Relaxed surfaces of Ni5AlTe2 (I4/mmm)

Miller indices refer to the conventional cell with roughly a = 3.6 Å, c = 19.3 Å. A slab's termination, or an adsorbate's site, needn't be the most stable one. Unless it was free, the lattice is the bulk crystal's, which may come from another functional.

A (001) slab (1 Al, 5 Ni and 2 Te atoms), relaxed in RPBE:
8
Lattice="3.5828 0 0 0 3.5828 0 0 0 21.3799" pbc="T T F"
Te 0 0 7.039
Ni 1.791 0 8.84
Ni 0 1.791 8.84
Al 0 0 10.69
Ni 1.791 1.791 10.69
Ni 1.791 0 12.54
Ni 0 1.791 12.54
Te 0 0 14.34

A (001) slab with H added as an adsorbate (2 Al, 1 H, 10 Ni and 4 Te atoms), relaxed in RPBE with the first 10 atoms held:
17
Lattice="3.5828 3.5828 0 -3.5828 3.5828 0 0 0 21.3799" pbc="T T F"
Te 0 0 5.789
Te 0 3.583 5.789
Ni 0 1.791 7.59
Ni -1.791 3.583 7.59
Ni 1.791 3.583 7.59
Ni 0 5.374 7.59
Al 0 0 9.44
Ni -1.791 1.791 9.44
Ni 1.791 1.791 9.44
Al 0 3.583 9.44
H -1.791 1.791 11.158
Ni 0.016 1.791 11.329
Ni -1.791 3.599 11.329
Ni 1.791 3.567 11.329
Ni -0.016 5.374 11.329
Te 0 0 13.162
Te 0 3.583 13.162
